Relaxed crystal structures

SnAsTe (P-3m1), relaxed in r2SCAN+rVV10:
{"group": "P-3m1", "cell": {"a": 4.225, "c": 10.495}, "sites": [["As", "1a", 0, 0, 0], ["Te", "2d", "1/3", "2/3", 0.1552], ["Sn", "2d", "1/3", "2/3", 0.6464], ["As", "1b", 0, 0, 0.5]]}

Sn6As2Te3 (R-3m), relaxed in r2SCAN+rVV10:
{"group": "R-3m", "cell": {"a": 4.318, "c": 58.356}, "sites": [["Te", "3a", 0, 0, 0], ["Sn", "6c", 0, 0, 0.3658], ["Te", "6c", 0, 0, 0.7315], ["Sn", "6c", 0, 0, 0.0974], ["As", "6c", 0, 0, 0.4587], ["Sn", "6c", 0, 0, 0.8156]]}

Sn4Ge3As2Te7 (Cm), relaxed in r2SCAN+rVV10:
{"group": "Cm", "cell": {"a": 14.423, "b": 4.231, "c": 15.599, "beta": 102.87}, "sites": [["As", "2a", 0.0193, 0, 0.9779], ["As", "2a", 0.1131, 0.5, 0.9434], ["Sn", "2a", 0.2408, 0, 0.8724], ["Te", "2a", 0.3727, 0.5, 0.8272], ["Ge", "2a", 0.4944, 0, 0.7432], ["Te", "2a", 0.602, 0.5, 0.6955], ["Sn", "2a", 0.7425, 0, 0.625], ["Te", "2a", 0.8668, 0.5, 0.5765], ["Ge", "2a", -0.012, 0, 0.4914], ["Te", "2a", 0.1024, 0.5, 0.4516], ["Sn", "2a", 0.2381, 0, 0.3675], ["Te", "2a", 0.3633, 0.5, 0.3238], ["Sn", "2a", 0.4917, 0, 0.238], ["Te", "2a", 0.6142, 0.5, 0.1863], ["Ge", "2a", 0.7331, 0, 0.0983], ["Te", "2a", 0.8532, 0.5, 0.0664]]}

Sn5Ge2As2Te10 (R-3m), relaxed in r2SCAN+rVV10:
{"group": "R-3m", "cell": {"a": 4.303, "c": 104.435}, "sites": [["Sn", "3a", 0, 0, 0], ["Te", "6c", 0, 0, 0.6849], ["Sn", "6c", 0, 0, 0.3699], ["Te", "6c", 0, 0, 0.0547], ["Ge", "6c", 0, 0, 0.7376], ["Te", "6c", 0, 0, 0.4199], ["Sn", "6c", 0, 0, 0.1053], ["Te", "6c", 0, 0, 0.7896], ["As", "6c", 0, 0, 0.4736], ["Te", "6c", 0, 0, 0.1539]]}

Sn5Ge2As2Te10 (Cm), relaxed in r2SCAN+rVV10:
{"group": "Cm", "cell": {"a": 7.585, "b": 4.298, "c": 34.736, "beta": 93.72}, "sites": [["Sn", "2a", 0.016, 0, 0], ["Te", "2a", 0.6844, 0, 0.0535], ["Sn", "2a", 0.3915, 0, 0.1095], ["Te", "2a", 0.0587, 0, 0.1625], ["Ge", "2a", 0.7761, 0, 0.2126], ["Te", "2a", 0.4278, 0, 0.2588], ["Sn", "2a", 0.145, 0, 0.316], ["Te", "2a", 0.8116, 0, 0.3675], ["As", "2a", 0.5497, 0, 0.4212], ["Te", "2a", 0.1876, 0, 0.4635], ["Te", "2a", 0.3133, 0, 0.9444], ["Sn", "2a", 0.6493, 0, 0.8905], ["Te", "2a", 0.945, 0, 0.8354], ["Ge", "2a", 0.2968, 0, 0.7875], ["Te", "2a", 0.5825, 0, 0.7391], ["Sn", "2a", 0.9256, 0, 0.684], ["Te", "2a", 0.2212, 0, 0.6307], ["As", "2a", 0.582, 0, 0.5789], ["Te", "2a", 0.8666, 0, 0.5366]]}
